Relaxed structures: amorphous C69H31 at 1.877 g/cm³

A learned potential made each cell by melting and quenching, and DFT then relaxed it at 0 K.

A cell of the glass, at a fixed density (C89H40), relaxed in r2SCAN+rVV10:
129
Lattice="9.9375 0 0 0 9.9375 0 0 0 9.9375" pbc="T T T"
C 0.828 0.632 0.293
C 3.479 4.148 0.304
C 4.867 3.773 0.384
C 7.926 7.109 0.389
C 1.76 7.245 0.466
C 1.75 5.815 0.584
C 7.285 9.418 0.636
H 0.27 9.693 0.605
C 6.856 1.875 0.809
C 8.929 6.215 0.777
H 1.06 1.276 1.138
C 2.896 5.183 1.072
H 2.267 7.857 1.199
C 7.93 8.291 1.159
C 7.518 0.73 1.26
H 4.311 7.603 1.339
C 5.739 3.924 1.44
H 4.794 0.215 1.507
H 4.303 2.013 1.553
C 6.901 3.097 1.567
H 5.536 6.374 1.617
C 4.185 1.008 1.923
C 9.483 6.232 2.048
C 4.629 6.82 2.029
C 8.492 0.869 2.274
H 5.472 4.49 2.317
H 0.199 5.416 2.316
C 3.51 5.805 2.253
C 8.718 8.411 2.334
C 7.917 3.257 2.558
C 9.225 9.676 2.725
C 8.797 2.147 2.755
H 2.721 6.315 2.813
C 3.275 0.731 2.862
H 3.859 5.033 2.941
C 9.214 7.24 2.928
C 1.699 8.89 3.222
C 3.003 9.276 3.157
C 0.628 9.87 3.159
C 1.012 1.278 3.409
C 2.358 1.683 3.432
C 8.146 4.377 3.411
H 7.457 5.209 3.355
C 4.816 7.377 3.384
H 1.498 7.841 3.364
H 5.572 1.598 3.533
C 0.059 2.314 3.461
C 4.141 8.523 3.728
H 6.454 0.14 3.899
C 2.716 2.913 3.957
H 3.767 3.156 4.078
C 0.394 3.541 4.053
H 5.814 5.624 4.113
C 9.309 4.522 4.171
C 5.932 0.98 4.362
C 1.735 3.784 4.437
C 5.398 6.587 4.396
C 9.516 7.151 4.356
H 7.539 2.326 4.483
H 0.307 7.845 4.754
C 9.695 5.726 4.955
C 4.367 9.051 5.017
H 5.694 3.561 5.096
H 7.602 6.37 5.145
H 8.024 9.06 5.138
C 4.761 0.514 5.17
C 6.869 1.823 5.174
C 2.04 4.892 5.295
C 8.606 6.653 5.414
H 0.325 9.688 5.528
C 1.063 5.748 5.632
H 3.046 5.003 5.682
C 5.223 6.866 5.742
C 6.156 2.957 5.904
C 4.652 8.125 6.049
C 7.761 1.047 6.057
C 4.255 1.348 6.121
C 7.716 9.516 6.09
H 1.257 6.587 6.298
H 6.688 9.182 6.251
H 4.831 4.909 6.351
H 8.705 7.091 6.4
C 0.685 0.032 6.532
C 2.917 1.134 6.55
C 2.199 9.876 6.54
C 8.688 1.836 6.68
C 5.021 2.429 6.692
C 7.102 3.831 6.677
C 5.357 5.755 6.8
C 0.093 1.386 6.886
C 8.312 3.251 6.932
H 8.312 9.108 6.9
H 9.548 4.95 7.071
C 6.703 5.159 7.236
H 0.282 9.206 7.211
C 2.359 2.196 7.27
C 0.971 2.318 7.389
C 4.121 8.393 7.356
C 2.904 8.995 7.503
C 9.22 4.109 7.707
C 4.619 2.846 7.931
H 3.491 5.985 7.877
C 3.224 2.866 8.129
C 0.527 3.436 8.089
C 4.562 6.141 8.053
H 5.097 0.442 8.191
C 7.357 5.666 8.353
H 1.179 7.12 8.385
C 4.748 7.596 8.451
C 8.472 4.737 8.846
C 2.156 9.026 8.795
H 6.357 3.635 8.864
H 4.856 5.498 8.878
C 6.152 7.93 8.925
C 5.764 0.503 9.038
C 1.347 3.985 9.022
C 5.475 3.057 9.124
C 7.108 6.905 9.147
H 2.706 1.052 9.215
C 2.705 3.621 9.183
C 1.537 7.779 9.175
H 4.139 7.755 9.35
C 2.016 0.26 9.448
H 7.982 3.934 9.443
C 6.385 9.247 9.496
H 0.17 1.222 9.576
C 6.023 1.732 9.611
C 0.831 5.069 9.757
C 9.437 5.355 9.751

A cell of the glass, at a fixed density (C89H40), relaxed in r2SCAN+rVV10:
129
Lattice="9.9375 0 0 0 9.9375 0 0 0 9.9375" pbc="T T T"
C 9.592 1.796 0.013
H 9.248 4.881 0.031
C 4.862 7.608 0.126
C 4.065 6.399 0.166
C 2.98 9.123 0.249
H 2.264 2.069 0.278
C 6.27 7.582 0.516
H 3.061 0.219 0.588
H 3.111 6.655 0.611
C 1.248 7.084 0.579
C 7.532 0.75 0.739
C 5.63 2.156 0.704
H 7.491 4.913 0.716
H 4.527 5.602 0.744
C 1.837 8.51 0.758
H 4.143 3.627 1.029
C 0.375 1.447 1.112
C 1.152 4.754 1.095
C 6.249 0.966 1.194
C 1.705 2.165 1.216
H 8.131 9.897 1.165
C 4.573 2.698 1.372
H 7.624 3.439 1.634
C 1.378 6.105 1.639
C 1.735 3.638 1.655
C 7.419 4.504 1.719
C 6.691 7.994 1.721
H 2.269 1.619 1.96
H 6.375 4.621 2.019
H 7.747 7.881 1.953
C 1.142 9.201 1.954
C 0.238 0.307 2.107
H 8.86 6 2.13
C 5.641 0.234 2.299
C 4.215 2.177 2.585
C 8.377 5.196 2.678
H 9.591 7.514 2.716
C 5.878 8.811 2.675
C 2.525 3.897 2.786
C 1.843 6.27 2.92
H 9.195 4.526 2.975
H 2.855 8.964 3.025
C 4.739 0.966 3.086
C 3.344 2.941 3.35
C 1.794 8.78 3.256
C 9.368 0.349 3.392
H 7.057 3.16 3.411
C 2.565 5.158 3.546
H 9.103 2.438 3.572
H 3.641 5.48 3.567
H 6.777 6.215 3.648
C 9.175 7.77 3.673
C 1.731 7.398 3.769
C 7.72 5.745 3.943
C 5.316 8.347 3.873
C 8.876 1.457 3.989
H 5.431 7.301 4.13
C 8.98 9.042 4.084
H 1.536 9.475 4.058
C 4.269 0.526 4.342
H 5.657 3.73 4.285
C 6.715 3.462 4.396
C 8.649 6.763 4.618
C 3.212 2.709 4.717
C 4.56 9.159 4.767
H 6.089 1.559 4.924
C 7.471 4.641 4.938
C 2.187 4.887 4.961
H 9.466 6.134 4.994
C 3.503 1.427 5.15
C 1.562 7.185 5.117
C 8.128 1.482 5.302
C 6.817 2.274 5.295
H 8.455 4.314 5.315
C 8.261 8.985 5.353
C 2.454 3.625 5.47
C 1.618 5.89 5.727
H 1.22 8.026 5.697
H 6.922 5.032 5.801
C 8.098 7.612 5.754
C 7.763 0.162 5.984
H 8.852 1.992 5.956
C 3.924 8.707 5.995
C 2.801 0.972 6.276
H 5.128 6.946 6.359
C 4.243 7.508 6.648
C 2.946 9.559 6.63
C 6.414 2.558 6.738
C 1.876 3.228 6.673
H 5.602 3.283 6.724
C 6.787 0.123 7.036
C 1.953 1.851 7.001
C 7.692 7.135 6.973
C 1.213 5.572 7.071
H 7.914 6.087 7.158
C 5.961 1.263 7.288
H 8.573 2.898 7.264
C 1.22 4.199 7.464
C 1.982 9.039 7.536
C 7.593 3.127 7.662
H 7.51 4.217 7.695
C 3.417 7.024 7.66
C 2.138 7.647 7.813
C 6.337 9.024 7.947
C 1.068 1.371 7.993
C 1.116 6.617 8.069
C 6.998 7.764 8.088
H 9.536 8.268 8.137
C 0.948 9.886 8.078
C 4.971 0.932 8.172
H 8.797 9.827 8.431
H 4.161 1.577 8.484
C 4.74 4.824 8.465
C 3.733 5.862 8.635
C 9.677 9.226 8.629
C 0.668 3.768 8.7
C 5.176 9.532 8.67
C 0.428 2.402 8.843
H 2.819 5.283 8.768
C 7.396 2.57 9.037
C 5.387 3.915 8.959
H 7.404 6.059 9.29
C 6.984 7.06 9.289
C 0.816 6.325 9.375
C 6.151 2.874 9.537
C 4.301 8.767 9.524
C 0.39 4.877 9.744
H 9.702 9.03 9.704
C 8.163 1.632 9.793

A cell of the glass, at a fixed density (C89H40), relaxed in r2SCAN+rVV10:
129
Lattice="9.9375 0 0 0 9.9375 0 0 0 9.9375" pbc="T T T"
C 1.416 5.617 0.141
H 4.083 7.412 0.153
C 1.1 8.059 0.242
C 0.109 9.274 0.211
H 7.846 9.33 0.165
C 1.378 4.164 0.301
H 4.105 4.763 0.363
C 1.146 1.827 0.534
C 8.665 8.688 0.478
C 7.552 5.083 0.638
C 6.117 4.705 0.72
C 0.789 6.769 0.703
C 5.235 9.095 0.681
C 6.002 2.255 0.793
C 0.364 0.729 0.941
H 8.169 4.228 0.886
C 4.643 7.843 0.97
C 0.79 3.16 1.071
C 5.812 3.462 1.412
H 7.762 5.873 1.376
H 0.018 6.652 1.46
H 8.48 8.387 1.505
H 7.242 0.721 1.578
C 5.209 0.124 1.794
H 4.212 0.582 1.79
C 6.289 1.206 1.787
C 9.741 3.362 2.005
H 2.627 6.324 2.049
C 9.417 0.981 2.138
H 3.453 2.451 2.056
H 9.485 4.382 2.244
C 4.601 7.159 2.154
C 8.949 2.339 2.479
C 3.615 6.18 2.469
H 5.247 9.469 2.704
C 5.371 3.232 2.811
H 9.923 9.02 2.776
H 5.38 7.331 2.887
C 3.881 2.733 3.037
H 6.025 5.309 2.967
C 9.281 9.87 2.993
C 6.436 2.055 3.11
C 3.861 5.051 3.19
C 7.815 2.744 3.263
H 6.848 8.153 3.367
C 3.019 3.907 3.532
C 5.313 4.639 3.454
H 8.226 6.106 3.513
C 7.845 8.165 3.785
C 8.609 7.062 3.861
C 3.792 1.617 3.958
H 3.96 7.855 4.108
C 6.164 1.064 4.187
C 1.818 3.671 4.248
C 8.415 9.521 4.19
C 7.992 3.755 4.255
C 0.879 5.997 4.286
C 4.82 0.811 4.413
C 0.656 4.596 4.359
H 1.935 6.239 4.401
C 0.017 7.103 4.397
C 2.626 1.39 4.743
C 7.293 0.435 4.795
C 9.39 3.935 4.785
C 5.637 4.393 4.863
C 1.663 2.406 4.973
C 4.4 8.292 4.985
C 6.964 4.082 5.181
C 0.327 8.217 5.25
C 4.18 9.724 5.32
C 2.763 0.208 5.408
C 9.366 9.277 5.377
H 3.77 5.163 5.527
H 4.828 2.124 5.73
C 4.559 4.442 5.717
C 9.555 3.15 5.988
H 5.404 6.649 5.961
C 5.092 7.678 5.959
H 1.072 8.026 6.018
C 7.599 0.587 6.126
C 0.782 2.314 6.057
H 2.081 9.699 6.103
H 9.222 5.787 6.235
C 8.88 0.119 6.464
C 7.331 4.107 6.626
H 8.443 7.287 6.733
C 4.716 9.844 6.699
H 6.992 1.141 6.817
C 4.648 2.298 6.767
C 8.55 3.29 6.942
C 4.419 3.634 6.871
C 8.62 6.248 7.012
H 6.513 3.595 7.126
C 5.242 8.595 7.072
C 7.358 5.48 7.22
C 0.804 1.613 7.406
C 4.806 1.051 7.461
C 9.529 0.613 7.728
H 3.252 7.257 7.657
C 4.103 4.548 7.941
H 9.245 6.232 7.921
H 0.53 2.5 7.973
C 6.359 5.939 8.005
C 8.333 2.697 8.231
H 9.81 8.44 8.152
C 1.917 1.029 8.311
C 5.679 8.4 8.349
H 7.561 7.612 8.439
C 2.834 4.576 8.522
C 5.136 5.316 8.506
C 2.629 7.154 8.538
C 0.228 9.413 8.504
C 1.71 9.596 8.503
C 8.618 1.439 8.583
C 6.566 7.257 8.697
C 5.302 0.876 8.794
H 5.372 2.949 8.877
H 7.668 3.261 8.873
C 2.33 5.851 9.011
C 2.189 3.508 9.225
C 2.068 8.28 9.15
C 5.454 9.455 9.294
C 2.095 2.069 9.358
C 5.597 2.053 9.428
H 8.211 1.044 9.5
H 7.876 5.455 9.608
H 6.559 7.111 9.774
H 8.617 7.778 9.832
C 5.055 5.12 9.928

A cell of the glass, at a fixed density (C89H40), relaxed in r2SCAN+rVV10:
129
Lattice="9.9375 0 0 0 9.9375 0 0 0 9.9375" pbc="T T T"
C 1.937 6.224 0.119
C 0.837 0.537 0.166
C 6.648 1.081 0.214
H 8.638 2.519 0.221
C 1.176 4.945 0.234
C 6.593 6.461 0.343
C 3.367 6.055 0.376
H 3.682 5.032 0.459
H 1.465 7.114 0.524
H 0.034 9.817 0.518
C 9.644 4.98 0.588
H 9.256 5.992 0.56
H 1.753 4.154 0.696
C 6.764 7.843 0.668
C 3.17 9 0.732
C 5.723 4.207 0.926
H 3.894 6.757 0.994
H 4.069 8.477 1.028
C 8.464 2.883 1.221
C 6.032 5.577 1.274
C 1.693 0.886 1.355
H 4.423 2.573 1.356
C 6.97 0.988 1.553
C 8.982 4.101 1.587
C 4.789 3.54 1.684
C 2.608 9.829 1.727
H 1 2.871 1.802
H 8.114 6.796 1.919
C 1.701 2.09 2.048
C 6.431 8.372 1.95
C 7.666 2.128 2.09
H 9.093 9.052 2.208
C 6.64 9.78 2.356
C 5.72 6.093 2.533
C 8.9 6.949 2.623
C 4.243 4.154 2.829
C 9.493 8.204 2.753
C 8.772 4.522 2.919
C 3.24 0.006 2.998
C 2.686 2.329 3.048
C 6.041 7.44 2.963
C 4.889 5.302 3.334
C 9.373 5.81 3.297
C 7.472 2.524 3.401
C 3.431 1.299 3.512
C 0.652 8.346 3.542
C 6.404 0.22 3.635
C 3.2 3.588 3.591
H 3.552 7.963 3.744
H 1.103 9.314 3.705
C 8.017 3.752 3.8
C 3.639 9.019 3.901
C 0.506 5.918 4.127
C 6.752 1.546 4.266
C 5.808 7.814 4.336
C 1.112 7.23 4.4
H 2.206 7.155 4.418
H 5.326 3.113 4.641
H 0.918 5.051 4.629
C 4.593 5.722 4.608
C 5.923 9.268 4.722
H 8.581 0.511 4.751
C 4.202 1.26 4.803
H 7.821 4.156 4.785
C 5.489 2.096 4.981
C 3.08 3.883 4.958
C 4.38 9.671 5.032
C 5.047 6.96 5.144
C 7.751 0.961 5.32
H 8.98 2.669 5.516
C 3.749 5.011 5.463
C 3.19 1.647 5.839
C 2.547 2.835 5.827
C 0.743 7.635 5.846
C 6.825 9.783 5.814
H 0.532 3.324 5.871
H 9.601 7.767 5.925
H 5.666 2.152 6.056
H 7.717 6.138 6.053
H 1.226 8.583 6.084
C 8.466 2.043 6.234
H 6.416 4.392 6.404
C 4.315 7.079 6.391
C 3.749 9.424 6.424
H 1.076 6.863 6.544
C 1.284 2.959 6.572
C 3.698 5.768 6.696
C 2.968 0.582 6.771
H 9.122 5.415 6.778
C 8.07 5.642 6.967
C 9.501 1.305 7.129
C 3.812 8.172 7.073
C 6.548 9.639 7.086
C 0.869 1.679 7.218
C 7.585 2.846 7.18
C 7.16 4.336 7.211
H 1.331 3.749 7.33
H 5.809 8.965 7.48
C 8.805 0.253 7.774
C 2.025 0.937 7.918
C 3.082 5.509 7.87
C 7.355 0.516 8.008
C 7.047 1.993 8.072
H 3.47 2.583 8.139
H 2.649 4.54 8.073
C 9.218 8.899 8.08
H 5.334 4.889 8.218
C 7.815 6.59 8.168
H 9.9 5.143 8.355
C 0.592 8.656 8.397
C 6.369 4.657 8.524
C 3.493 7.942 8.543
C 8.147 7.936 8.518
H 0.89 7.634 8.569
C 2.872 1.932 8.775
C 2.989 6.498 8.919
C 1.561 9.723 8.903
H 0.067 3.428 8.97
C 6.928 5.956 9.021
H 4.518 7.939 8.955
C 0.139 4.487 9.19
C 7.097 0.015 9.366
H 3.568 1.362 9.395
C 6.478 2.317 9.355
H 2.247 2.548 9.42
C 2.783 8.966 9.375
C 6.204 3.631 9.624
C 7.363 8.596 9.556
H 0.349 1.422 9.697

A cell of the glass, at a fixed density (C89H40), relaxed in r2SCAN+rVV10:
129
Lattice="9.9375 0 0 0 9.9375 0 0 0 9.9375" pbc="T T T"
H 0.383 3.017 0.3
C 5.611 7.75 0.319
C 7.927 2.026 0.379
C 6.599 2.47 0.415
H 4.937 5.432 0.351
H 4.501 9.778 0.416
H 2.385 1.335 0.568
H 1.575 5.133 0.668
C 0.035 7.916 0.75
C 8.572 8.295 0.831
C 3.372 1.584 0.985
C 6.167 3.785 1.003
H 3.104 7.763 1.119
C 4.137 0.321 1.313
H 7.027 4.387 1.298
H 9.483 4.961 1.49
H 9.541 1.391 1.584
C 8.761 2.165 1.608
H 1.576 3.703 1.583
H 9.287 3.117 1.7
C 5.715 7.843 1.714
C 3.462 6.963 1.752
H 5.018 0.554 1.912
H 5.518 3.662 1.875
C 0.809 7.986 1.875
H 3.52 9.543 1.852
H 8.384 6.19 1.995
C 8.03 8.707 2.079
C 4.709 6.928 2.247
C 3.069 2.331 2.309
C 2.415 3.631 2.262
C 2.476 6.109 2.295
C 9.072 5.433 2.39
C 1.28 6.677 2.391
C 6.672 8.527 2.493
H 6.981 1.487 2.752
C 7.927 2.018 2.839
C 2.898 4.79 2.794
C 0.407 8.979 2.836
H 8.495 4.71 2.961
C 8.95 9.102 3.076
C 5.043 5.88 3.194
C 0.228 6.061 3.17
H 2.333 9.655 3.328
H 7.04 6.584 3.418
H 3.899 0.805 3.507
C 3.321 1.721 3.475
H 4.263 8.579 3.507
C 4.118 4.874 3.584
C 1.292 9.697 3.585
C 6.32 5.834 3.687
C 6.309 8.897 3.84
H 2.928 7.52 3.889
C 8.327 2.483 4.008
H 9.287 2.985 4.1
C 4.997 8.83 4.245
C 8.587 9.475 4.391
C 0.347 6.219 4.518
C 6.691 4.906 4.622
C 0.882 0.48 4.713
C 4.448 4.005 4.657
C 2.795 2.132 4.778
C 7.254 9.334 4.807
H 7.75 2.322 4.908
C 2.507 7.699 4.857
C 9.528 0.153 5.243
C 5.743 4.034 5.16
C 1.306 7.097 5.201
C 1.687 1.429 5.372
C 3.424 3.201 5.394
C 7.827 5.306 5.445
C 9.249 5.804 5.497
C 4.546 8.96 5.556
C 3.252 8.44 5.787
H 5.992 3.429 6.029
H 9.112 3.52 5.965
H 3.057 5.893 5.978
H 7.293 5.961 6.128
C 6.833 9.709 6.108
C 8.802 4.515 6.232
H 8.762 7.713 6.384
C 9.125 0.553 6.53
C 5.465 9.563 6.533
C 9.389 6.835 6.6
C 0.897 7.306 6.623
C 1.287 1.777 6.686
C 3.099 3.459 6.745
H 2.853 8.502 6.774
H 0.908 8.372 6.881
C 7.787 0.36 6.982
C 2.814 5.784 7.022
H 3.141 0.466 7.05
C 0.111 1.285 7.321
C 2.08 2.68 7.364
H 6.655 6.702 7.354
C 3.219 4.585 7.598
C 8.486 4.91 7.625
C 1.784 6.526 7.562
C 5.06 0.201 7.75
C 8.875 6.179 7.797
C 3.598 0.325 8.025
H 5.069 6.692 8.108
C 7.39 0.882 8.243
C 7.386 4.331 8.34
C 6.135 6.514 8.29
H 1.772 9.175 8.353
H 7.36 3.264 8.455
C 5.988 0.911 8.582
H 3.456 1.264 8.551
C 9.72 1.693 8.634
H 3.208 8.189 8.643
C 1.782 3.089 8.663
C 6.315 5.065 8.736
C 2.787 9.187 8.756
C 2.761 4.234 9.01
C 1.417 6.362 8.954
C 8.953 6.96 8.965
C 8.374 1.435 9.12
C 0.667 2.603 9.289
C 6.6 7.467 9.364
C 0.254 7.086 9.538
C 5.61 1.832 9.62
C 4.085 3.683 9.609
C 1.968 5.329 9.634
C 7.947 7.651 9.667
C 5.352 4.536 9.811
H 2.66 9.375 9.815
C 4.241 2.369 9.936
H 4.631 7.451 9.914
